Relaxed structures from a DFT study of an ordered monolayer of the aminosilane C10H12F5NSi (O-H* + R-SiMe2(NMe2) → O-SiMe2R* + HNMe2, R = pentafluorophenyl) on α-cristobalite SiO2(101) with 4.9 single silanols per nm²; 2.45 molecules per nm², 2 per cell

They can include metastable forms, forms that only their symmetry keeps from distorting, and reference structures, such as a clean host or a free molecule. Many lattices were held, and may come from another functional. Learned potentials proposed many of the starting structures, and made any amorphous part.

A free molecule (10 C, 5 F, 12 H, 1 N and 1 Si atoms), relaxed in rev-vdW-DF2:
29
pbc="F F F"
C 0.128 -2.137 -1.483
N -0.42 -0.805 -1.693
C -1.817 -0.836 -2.096
Si 0.338 0.552 -0.937
C -0.569 2.133 -1.359
C 2.125 0.664 -1.475
C 0.255 0.335 0.978
C 1.342 0.233 1.845
F 2.617 0.327 1.375
C 1.209 0.032 3.219
F 2.295 -0.06 4.017
C -0.064 -0.075 3.772
F -0.214 -0.271 5.096
C -1.184 0.019 2.946
F -2.422 -0.084 3.478
C -0.997 0.218 1.582
F -2.124 0.298 0.814
H 1.188 -2.085 -1.195
H 0.061 -2.736 -2.41
H -0.414 -2.69 -0.688
H -1.926 -1.392 -3.045
H -2.203 0.18 -2.254
H -2.461 -1.332 -1.341
H -1.597 2.151 -0.973
H -0.601 2.282 -2.45
H -0.03 2.989 -0.922
H 2.148 0.815 -2.566
H 2.709 -0.238 -1.242
H 2.63 1.515 -0.995

A free molecule (10 C, 5 F, 12 H, 1 N and 1 Si atoms), relaxed in rev-vdW-DF2:
29
pbc="F F F"
C 1.62 -0.878 -1.791
N 0.276 -0.322 -1.87
C -0.652 -1.208 -2.556
Si -0.202 0.875 -0.717
C 0.924 2.36 -0.854
C -1.986 1.368 -0.983
C -0.065 0.126 1.055
C 0.732 0.603 2.096
F 1.472 1.737 1.941
C 0.829 -0.027 3.336
F 1.618 0.473 4.314
C 0.101 -1.191 3.569
F 0.185 -1.817 4.759
C -0.714 -1.706 2.562
F -1.425 -2.833 2.783
C -0.776 -1.04 1.342
F -1.585 -1.584 0.386
H 2.014 -1.087 -2.802
H 2.309 -0.171 -1.304
H 1.646 -1.83 -1.218
H -0.747 -2.192 -2.054
H -1.653 -0.759 -2.611
H -0.305 -1.391 -3.59
H 0.798 2.796 -1.858
H 0.671 3.125 -0.105
H 1.987 2.11 -0.722
H -2.137 1.731 -2.012
H -2.687 0.54 -0.8
H -2.247 2.19 -0.297

A slab (16 C, 10 F, 18 H, 32 O and 18 Si atoms), relaxed in rev-vdW-DF2 with the first 20 atoms held:
94
Lattice="7.4545 -6.3459 0 5.4021 6.3459 0 0 0 36" pbc="T T F"
H 10.807 -0.359 1
H 7.08 2.814 1
H 5.457 -2.989 1.474
H 1.73 0.184 1.474
O 9.588 -2.071 2.332
O 5.86 1.102 2.332
Si 10.316 -0.631 2.355
Si 6.589 2.542 2.355
Si 5.981 -2.879 2.843
Si 2.254 0.294 2.843
O 9.267 0.518 2.774
O 5.539 3.691 2.774
O 7.454 -3.53 2.898
O 3.727 -0.357 2.898
Si 8.959 -3.156 3.345
O 6.11 -1.333 3.29
Si 5.232 0.017 3.345
O 2.383 1.84 3.29
O 11.533 -0.595 3.414
O 7.806 2.577 3.414
O 5.016 -3.669 3.896
O 1.288 -0.504 3.896
Si 9.106 1.718 3.865
Si 5.374 4.886 3.869
O 8.993 -2.51 4.844
O 5.279 0.598 4.874
O 8.89 1.132 5.362
O 5.132 4.276 5.358
O 7.632 -4.275 6.235
Si 8.365 -2.822 6.31
O 3.844 -1.06 6.369
Si 4.666 0.345 6.359
O 7.299 -1.662 6.716
O 3.653 1.569 6.704
Si 9.465 1.291 6.876
Si 5.717 4.441 6.869
O 10.937 0.619 7.003
O 7.174 3.728 6.98
O 0.511 -0.341 7.266
Si 7.072 -5.329 7.354
O 4.194 -3.501 7.352
Si 3.273 -2.155 7.425
O 9.534 -2.793 7.45
O 5.816 0.323 7.522
Si 3.411 2.706 7.844
Si 7.172 -0.519 7.872
O 8.44 0.504 7.856
O 4.691 3.715 7.908
O 7.129 -4.663 8.843
O 3.289 -1.541 8.942
H 7.979 -4.689 9.32
O 3.084 2.058 9.312
O 7.117 -1.17 9.357
H 7.347 1.971 9.453
H 10.203 -0.96 9.739
H 3.717 1.433 9.715
H 6.162 3.231 9.897
H 5.154 -3.655 10.042
C 7.108 2.751 10.19
H 9.631 0.631 10.281
Si 3.081 -2.363 10.385
F 6 5.753 10.398
C 9.669 -0.432 10.548
F 5.073 0.229 10.632
Si 7.992 -1.207 10.771
H 9.015 -3.434 10.869
C 4.692 -3.127 10.891
H 5.39 -2.348 11.218
H 6.969 2.274 11.17
H 7.294 -3.536 11.385
C 8.209 -2.934 11.431
H 10.259 -0.539 11.471
C 1.211 -0.568 11.614
H 4.564 -3.832 11.728
C 2.437 -1.217 11.772
C 5.722 0.389 11.829
C 6.966 -0.201 12.048
F 6.797 -5.677 12.449
H 8.535 -2.872 12.484
F 3.905 1.807 12.451
C 0.545 0.086 12.646
C 5.084 1.21 12.754
C 2.969 -1.172 13.064
C 7.528 0.068 13.298
F 4.14 -1.8 13.363
F 8.745 -0.457 13.612
C 1.129 0.127 13.911
C 5.688 1.453 13.985
C 2.351 -0.506 14.123
C 6.926 0.874 14.264
F 7.966 -5.576 14.917
F 5.086 2.247 14.889
F 2.928 -0.466 15.342
F 7.522 1.103 15.45

A slab (16 C, 10 F, 18 H, 32 O and 18 Si atoms), relaxed in rev-vdW-DF2 with the first 20 atoms held:
94
Lattice="9.1294 3.173 0 1.6749 9.5189 0 0 0 36" pbc="T T F"
H 7.08 2.814 1
H 3.353 5.987 1
H 7.132 6.53 1.474
H 3.405 9.703 1.474
O 2.133 4.275 2.332
O 7.535 10.621 2.332
Si 6.589 2.542 2.355
Si 2.862 5.715 2.355
O 5.539 3.691 2.774
Si 7.656 6.64 2.843
O 1.812 6.864 2.774
Si 3.929 9.813 2.843
O 9.129 5.989 2.898
O 5.402 9.162 2.898
O 2.383 1.84 3.29
Si 1.505 3.19 3.345
O 7.785 8.186 3.29
Si 6.907 9.536 3.345
O 4.078 5.75 3.414
O 9.481 12.096 3.414
Si 5.382 4.888 3.86
O 6.689 5.853 3.898
Si 1.654 8.059 3.877
O 2.96 9.027 3.896
O 1.497 3.811 4.846
O 6.885 10.226 4.829
O 5.205 4.252 5.345
O 1.505 7.445 5.38
O 5.643 8.475 6.311
Si 6.346 9.947 6.339
Si 0.99 3.617 6.375
O 9.444 5.326 6.566
O 9.039 7.947 6.736
Si 5.868 4.427 6.821
O 3.589 1.54 6.851
O 7.343 3.753 6.935
Si 2.116 7.602 6.89
O 3.595 6.934 7.044
O 6.045 5.998 7.205
O 2.299 9.163 7.306
O 2.278 3.789 7.355
Si 5.142 7.34 7.371
O 7.6 10.047 7.371
Si 8.83 4.146 7.493
Si 8.861 9.133 7.849
Si 3.486 2.819 7.863
O 4.884 3.663 7.864
O 10.23 10.021 7.918
O 5.446 7.851 8.897
O 8.813 4.579 9.064
O 8.588 8.554 9.348
O 3.16 2.383 9.398
H 4.78 8.37 9.385
H 6.251 2.674 9.548
H 7.651 8.388 9.575
H 3.087 5.537 9.759
H 9.417 11.29 9.936
H 4.765 4.994 10.005
F 3.102 8.72 10.188
C 7.079 2.588 10.266
H 6.553 6.091 10.255
Si 8.054 4.154 10.488
C 3.767 5.01 10.454
H 9.739 6.682 10.489
Si 3.044 3.324 10.774
F 6.249 9.978 10.782
C 7.097 5.627 11.093
H 8.343 11.821 11.247
C 1.296 3.598 11.343
H 3.806 5.59 11.388
H 7.753 6.392 11.529
C 2.936 9.113 11.493
H 1.202 4.629 11.72
C 0.214 0.452 11.811
H 6.366 5.338 11.863
C 6.285 10.639 11.972
C 3.989 2.361 12.121
H 0.984 2.916 12.141
F 4.837 7.775 12.056
C 3.835 8.604 12.424
F 7.597 8.824 12.804
C 6.986 10.012 13.003
C 9.229 3.938 13.168
C 4.084 2.929 13.392
F 3.494 4.137 13.623
F 8.223 4.74 13.61
C 3.7 8.97 13.762
C 2.661 9.818 14.139
C 7.061 10.626 14.252
C 4.76 2.338 14.456
F 4.572 8.511 14.678
F 7.729 10.031 15.255
F 0.852 0.66 15.43
F 4.815 2.929 15.665

A slab (16 C, 10 F, 18 H, 32 O and 18 Si atoms), relaxed in rev-vdW-DF2 with the first 20 atoms held:
94
Lattice="9.1294 3.173 0 1.6749 9.5189 0 0 0 36" pbc="T T F"
H 7.08 2.814 1
H 3.353 5.987 1
H 7.132 6.53 1.474
H 3.405 9.703 1.474
O 2.133 4.275 2.332
O 7.535 10.621 2.332
Si 6.589 2.542 2.355
Si 2.862 5.715 2.355
O 5.539 3.691 2.774
Si 7.656 6.64 2.843
O 1.812 6.864 2.774
Si 3.929 9.813 2.843
O 9.129 5.989 2.898
O 5.402 9.162 2.898
O 2.383 1.84 3.29
Si 1.505 3.19 3.345
O 7.785 8.186 3.29
Si 6.907 9.536 3.345
O 4.078 5.75 3.414
O 9.481 12.096 3.414
Si 5.381 4.889 3.856
O 6.687 5.853 3.896
Si 1.655 8.06 3.874
O 2.956 9.031 3.894
O 1.482 3.768 4.879
O 6.917 10.174 4.856
O 5.175 4.246 5.329
O 1.502 7.442 5.371
O 5.552 8.406 6.257
Si 6.77 9.495 6.328
Si 1.354 3.187 6.396
O 9.186 5.383 6.54
O 2.681 2.315 6.749
O 8.153 8.723 6.693
Si 5.778 4.398 6.828
Si 2.066 7.643 6.892
O 7.229 3.679 6.986
O 3.521 6.938 7.109
O 5.971 5.956 7.237
O 2.253 9.217 7.255
Si 5.084 7.311 7.377
Si 8.715 4.144 7.486
O 1.248 4.401 7.477
O 6.498 10.586 7.51
O 4.72 3.689 7.831
Si 3.844 2.316 7.882
Si 9.283 8.726 7.868
O 10.12 10.132 7.909
O 5.458 7.857 8.876
O 8.74 4.562 9.06
O 8.624 8.476 9.333
O 3.211 2.215 9.374
H 4.842 8.44 9.357
H 7.655 8.361 9.401
H 6.127 2.753 9.624
H 3.195 5.386 9.666
H 9.277 11.31 9.873
H 4.847 4.867 10.056
F 3.06 8.708 10.142
C 6.992 2.61 10.286
H 6.543 6.118 10.297
H 0.644 3.268 10.394
C 3.818 4.875 10.422
Si 8.007 4.152 10.502
Si 3.081 3.194 10.723
F 6.316 9.871 10.828
C 7.096 5.647 11.124
C 1.318 3.469 11.237
H 8.304 11.812 11.276
H 3.773 5.463 11.352
H 1.183 4.529 11.507
H 7.779 6.401 11.538
C 2.892 9.07 11.455
C 0.179 0.412 11.794
H 6.377 5.379 11.913
F 4.776 7.697 11.988
C 6.295 10.54 12.014
C 3.982 2.257 12.123
H 1.021 2.859 12.099
C 3.784 8.529 12.376
F 7.583 8.743 12.916
C 6.959 9.929 13.077
C 9.202 3.872 13.158
C 4.025 2.842 13.389
F 3.414 4.047 13.586
F 8.207 4.677 13.618
C 3.654 8.865 13.722
C 2.628 9.72 14.118
C 6.983 10.559 14.321
C 4.669 2.27 14.484
F 4.517 8.369 14.627
F 0.822 0.533 15.417
F 7.612 9.981 15.357
F 4.683 2.88 15.685
